Relaxed point defects in MoW3C4 (P-6m2)

Each is one defect in a periodic cell, named by the atoms that it adds and removes. Nearby atoms may have rearranged, and its site needn't be the most stable one. Unless it was free, the lattice is the bulk crystal's, which may come from another functional.

Cu in place of one W atom (C36CuMo9W26), relaxed in r2SCAN:
72
Lattice="0 -10.086 0 -8.7347 5.043 0 -2.9116 -5.043 -8.4978" pbc="T T T"
W -4.346 -12.624 -8.496
W -8.723 -10.065 -8.496
Mo -5.817 -10.086 -8.497
Cu -10.202 -7.555 -8.496
W -7.288 -7.579 -8.497
Mo -8.753 -5.05 -8.496
W -11.618 -5.047 -8.497
W -5.822 -5.046 -8.496
W -10.184 -2.515 -8.497
W -7.279 -2.519 -8.493
C -7.284 -10.936 -7.083
C -4.348 -10.933 -7.093
C -5.818 -8.391 -7.085
C -2.913 -8.403 -7.084
C -7.273 -5.89 -7.091
C -4.371 -5.889 -7.084
C -5.826 -3.355 -7.082
C -8.725 -3.348 -7.082
C -10.18 -0.837 -7.09
C -2.979 -13.482 -7.033
C -8.655 -8.448 -7.036
C -10.189 -5.801 -7.033
Mo -5.817 -10.088 -5.663
W -2.906 -10.085 -5.666
W -10.189 -7.562 -5.723
W -7.272 -7.565 -5.666
W -4.367 -7.56 -5.665
Mo -8.733 -5.036 -5.664
W -5.825 -5.043 -5.662
Mo -2.913 -5.038 -5.667
W -10.182 -2.514 -5.662
W -7.279 -2.518 -5.651
W -4.366 -2.52 -5.662
W -8.726 -0.003 -5.663
C -1.461 -10.935 -4.262
C -8.736 -8.4 -4.262
C -2.902 -3.348 -4.262
C -5.824 -8.397 -4.247
C -2.904 -8.406 -4.248
C -7.271 -5.884 -4.247
C -4.371 -5.88 -4.248
C -5.825 -3.357 -4.233
C -8.727 -3.347 -4.233
C -10.177 -0.841 -4.247
C -7.283 -0.849 -4.233
C -4.356 -0.846 -4.248
W -2.91 -10.091 -2.833
W -7.276 -7.557 -2.833
W -4.367 -7.561 -2.831
W -1.452 -7.564 -2.829
Mo -8.737 -5.043 -2.832
W -5.816 -5.042 -2.829
Mo -2.904 -5.041 -2.833
W -7.277 -2.518 -2.771
W -4.356 -2.522 -2.832
W -1.455 -2.518 -2.843
W -8.732 0.004 -2.833
Mo -5.824 0.005 -2.829
C -8.802 -3.398 -1.463
C -5.742 -3.403 -1.46
C -7.28 -0.758 -1.463
C -2.911 -8.399 -1.411
C -7.267 -5.88 -1.404
C -4.373 -5.889 -1.411
C -1.437 -5.892 -1.403
C -2.902 -3.347 -1.413
C -4.362 -0.845 -1.405
C -1.46 -0.85 -1.413
C -8.739 1.686 -1.413
C -5.817 1.693 -1.412
Mo 0 -10.06 0.001
W -1.455 -2.517 -0.002

Cu in place of one Mo atom (C36CuMo8W27), relaxed in r2SCAN:
72
Lattice="0 -10.086 0 -8.7347 5.043 0 -2.9116 -5.043 -8.4978" pbc="T T T"
Mo -8.735 -5.043 -8.495
C -7.283 -10.928 -7.085
C -4.364 -10.929 -7.085
C -8.74 -8.409 -7.092
C -5.823 -8.401 -7.085
C -2.913 -8.398 -7.092
C -10.191 -5.884 -7.084
C -7.279 -5.884 -7.084
C -8.735 -3.362 -7.084
C -5.817 -3.364 -7.092
C -2.91 -13.357 -7.039
C -4.447 -5.928 -7.039
C -10.112 -0.887 -7.039
Mo -5.823 -10.086 -5.666
W -2.909 -10.085 -5.663
W -10.193 -7.558 -5.665
W -7.281 -7.563 -5.663
W -4.374 -7.561 -5.668
Mo -8.735 -5.043 -5.654
W -5.827 -5.049 -5.665
Mo -2.912 -5.043 -5.719
W -10.183 -2.522 -5.665
W -7.279 -2.524 -5.663
W -4.361 -2.518 -5.668
W -8.734 -0.007 -5.668
C -4.37 -5.886 -4.261
C -2.912 -3.358 -4.261
C -10.187 -0.842 -4.261
C -1.46 -10.928 -4.236
C -5.823 -8.391 -4.249
C -2.909 -8.403 -4.249
C -7.276 -5.886 -4.236
C -8.734 -3.358 -4.236
C -5.823 -3.365 -4.249
C -7.291 -0.848 -4.249
C -4.355 -0.848 -4.249
C -8.738 1.683 -4.249
W -2.912 -10.093 -2.83
W -7.273 -7.561 -2.83
W -4.365 -7.563 -2.835
W -1.453 -7.558 -2.833
Mo -8.735 -5.043 -2.779
W -5.819 -5.049 -2.833
Mo -2.912 -5.043 -2.844
W -7.285 -2.518 -2.83
W -4.367 -2.524 -2.835
W -1.463 -2.522 -2.833
W -8.737 0.001 -2.835
Mo -5.823 0 -2.832
C -7.199 -5.928 -1.459
C -8.736 -3.271 -1.459
C -1.534 -0.887 -1.459
C -2.906 -8.409 -1.406
C -4.368 -5.884 -1.414
C -1.455 -5.884 -1.414
C -5.83 -3.364 -1.406
C -2.912 -3.362 -1.414
C -7.282 -0.843 -1.413
C -4.363 -0.842 -1.413
C -8.734 1.688 -1.406
C -5.824 1.685 -1.413
W -1.431 -7.567 0
W -5.838 -5.063 0
Mo -2.912 -5.043 -0.003
W 0 -5.042 0
W -7.304 -2.524 0
W -4.368 -2.522 0
W -1.466 -2.499 0
W -2.897 -0.02 0
Cu 0 0 0
W -7.269 2.544 0
W -4.367 2.521 0

Cu in place of one C atom (C35CuMo9W27), relaxed in r2SCAN:
72
Lattice="0 -10.086 0 -8.7347 5.043 0 -2.9116 -5.043 -8.4978" pbc="T T T"
W -7.267 -12.596 -8.494
W -10.198 -7.559 -8.494
W -7.288 -7.552 -8.493
W -4.372 -7.581 -8.493
W -5.821 -5.056 -8.491
Mo -8.719 -5.037 -8.491
C -2.92 -13.451 -7.083
C -7.292 -10.906 -7.083
Cu -4.434 -10.888 -7.082
C -8.746 -8.398 -7.082
C -5.847 -8.404 -7.08
C -2.894 -8.425 -7.082
C -10.192 -5.875 -7.08
C -7.269 -5.885 -7.081
C -4.375 -5.906 -7.082
C -5.797 -3.367 -7.081
C -8.719 -3.344 -7.081
C -10.185 -0.848 -7.082
W -10.199 -7.561 -5.669
W -7.288 -7.55 -5.663
W -4.371 -7.581 -5.669
W -5.823 -5.056 -5.665
Mo -2.909 -5.06 -5.672
Mo -8.718 -5.039 -5.664
W -10.178 -2.517 -5.672
W -7.267 -2.509 -5.67
W -8.75 0.002 -5.67
W -2.835 -10.066 -5.584
Mo -5.916 -10.031 -5.567
W -4.348 -2.596 -5.585
C -4.376 -5.899 -4.252
C -8.723 -3.351 -4.251
C -10.185 -0.848 -4.259
C -5.834 -8.373 -4.224
C -2.898 -8.398 -4.233
C -10.172 -5.889 -4.23
C -7.271 -5.886 -4.249
C -5.828 -3.376 -4.234
C -2.903 -3.376 -4.232
C -7.31 -0.843 -4.225
C -4.357 -0.845 -4.245
C -8.742 1.687 -4.247
W -1.446 -7.558 -2.85
Mo -2.91 -5.052 -2.85
W -2.913 -10.098 -2.815
W -7.277 -7.554 -2.83
W -4.369 -7.563 -2.833
Mo -8.725 -5.049 -2.833
W -5.831 -5.05 -2.835
W -7.28 -2.522 -2.835
W -4.37 -2.511 -2.818
W -1.456 -2.52 -2.831
W -8.745 -0.003 -2.847
Mo -5.815 0.003 -2.815
C -2.911 -8.42 -1.433
C -7.273 -5.889 -1.416
C -4.401 -5.89 -1.442
C -1.447 -5.891 -1.421
C -8.721 -3.375 -1.435
C -5.832 -3.359 -1.419
C -2.925 -3.334 -1.441
C -1.459 -0.857 -1.414
C -7.263 -0.841 -1.433
C -4.358 -0.842 -1.406
C -8.725 1.692 -1.432
C -5.814 1.697 -1.413
W -1.435 -7.64 -0.081
Mo -3.005 -4.99 -0.098
W -8.66 0.02 -0.08
W -5.84 -5.043 -0.002
W -7.268 2.528 0
Mo -8.73 5.026 -0.002
